Computed properties of WAuSe4 (P2/m)

WAuSe4 was modelled from CrAuSe4 (P2/m; itself a constructed crystal) by replacing Cr by W.

How was it computed?
Structure relaxed by r2SCAN in our DFT code. Also run on that structure: rVV10+SOC (VASP). Relaxed separately: the hybrid HSE06 (our DFT code) and PBEsol (our DFT code).

Computing times, on virtual CPUs of a shared AMD EPYC server
Method | k-points | One run
r2SCAN (our DFT code) | 9×7×2 | 1.9 min on 1 CPU
PBEsol (our DFT code) | 9×7×2 | 56 s on 1 CPU
rVV10+SOC (VASP) | 9×7×2 | not given
r2SCAN+rVV10 (our DFT code) | 9×7×2 | 67 s on 1 CPU
HSE03 (our DFT code) | 9×7×2 | 83 s on 8 CPUs
HSE06 (our DFT code) | 9×7×2 | 86 s on 8 CPUs
One run is the wall time to compute the 12-atom cell from scratch, at fixed geometry with those k-points, plus any analysis of its bands, orbitals and charges, which differs between methods.

A machine-learned potential finds that this structure, once disturbed, distorts and gains at least 10 meV per atom. HSE06 tends to make a metal's bands too wide and its moments too large, so a GGA is often nearer to measurement. The density of states is a broadened average over interpolated bands, and can be 20% or more from the value at the Fermi level itself.

Where are the atoms?
Monoclinic, P2/m (No. 10), with a = 5.550 Å, b = 3.517 Å, c = 7.396 Å, β = 90.7°
W 1f (0, 1/2, 1/2)
Se 2m (0.294, 0, 0.607), 2n (0.204, 1/2, 0.191)
Au 1a (0, 0, 0)

What is known of its stability?
At 0 K, r2SCAN finds no imaginary vibration at the zone centre, though the machine-learned potential SevenNet-0 finds a vibration that is very soft or unstable.

What does the calculation predict?
Formation energy (eV/atom): r2SCAN gives −0.153, HSE06 gives −0.087, PBEsol gives −0.121
Volume per atom (Å³): r2SCAN gives 24.06, HSE06 gives 23.67, PBEsol gives 22.46
Bulk modulus (GPa): PBEsol gives 34
Density of states within 0.4 eV of E_F (states/eV per atom): r2SCAN gives 0.40, HSE06 gives 0.33, PBEsol gives 0.43, rVV10+SOC gives 0.45
Shear modulus (GPa): PBEsol gives 24
Debye temperature from elasticity (K): PBEsol gives 193

It has no band gap in r2SCAN, and the states at the Fermi level are mainly W d and Se p. It has none in HSE03 or HSE06 either. The machine-learned potential SevenNet-0 disagrees on the Debye temperature from elasticity, giving 131 K. mBEEF in the program VASP has no result, as its relaxation didn't settle in 14 steps.